Relaxed surfaces of PRa2 (P-3m1)

Miller indices refer to the conventional cell with roughly a = 4.8 Å, c = 8.1 Å. A slab's termination, or an adsorbate's site, needn't be the most stable one. Unless it was free, the lattice is the bulk crystal's, which may come from another functional.

A (0001) slab (2 P and 4 Ra atoms), relaxed in r2SCAN+D4:
6
Lattice="4.7655 0 0 -2.3828 4.127 0 0 0 27.8301" pbc="T T F"
Ra 2.383 1.376 8.025
P 0 0 9.722
Ra 0 2.751 11.57
Ra 2.383 1.376 16.26
P 0 0 18.108
Ra 0 2.751 19.805

A (01-13) slab (5 P and 10 Ra atoms), relaxed in r2SCAN+D4:
15
Lattice="4.7655 0 0 -2.3828 14.946 0 0 0 26.5568" pbc="T T F"
Ra 2.383 1.844 8.05
P 2.383 14.804 8.866
Ra 0 12.714 9.407
Ra 0 5.553 10.268
P 2.383 3.444 10.886
Ra 0 1.279 11.764
Ra 2.383 9.005 12.615
P 0 6.838 13.278
Ra 2.383 4.671 13.941
Ra 0 12.396 14.793
P 2.383 10.231 15.671
Ra 0 8.122 16.289
Ra 0 0.961 17.15
P 0 13.818 17.691
Ra 2.382 11.831 18.507

A (01-12) slab (4 P and 8 Ra atoms), relaxed in r2SCAN+D4:
12
Lattice="4.7655 0 0 0 11.7567 0 0 0 25.2614" pbc="T T F"
Ra 2.383 2.037 8.018
P 0 11.661 8.376
Ra 2.383 9.517 8.477
Ra 0 5.135 10.906
P 2.383 2.907 11.138
Ra 0 0.653 11.525
Ra 2.383 8.039 13.736
P 0 5.786 14.123
Ra 2.383 3.557 14.355
Ra 0 10.932 16.784
P 2.383 8.789 16.886
Ra 0 6.655 17.244

A (01-11) slab (4 P and 8 Ra atoms), relaxed in r2SCAN+D4:
12
Lattice="4.7655 0 0 -2.3828 9.334 0 0 0 27.9285" pbc="T T F"
Ra 0 7.146 8.038
P 2.383 9.167 8.564
Ra 2.382 2.034 8.858
Ra 2.383 8.928 11.767
P 2.382 1.815 12.123
Ra 0 3.99 12.533
Ra 2.383 1.484 15.396
P 0 3.659 15.805
Ra 2.383 5.881 16.161
Ra 0 3.441 19.071
P 2.383 5.642 19.364
Ra 0 7.662 19.891
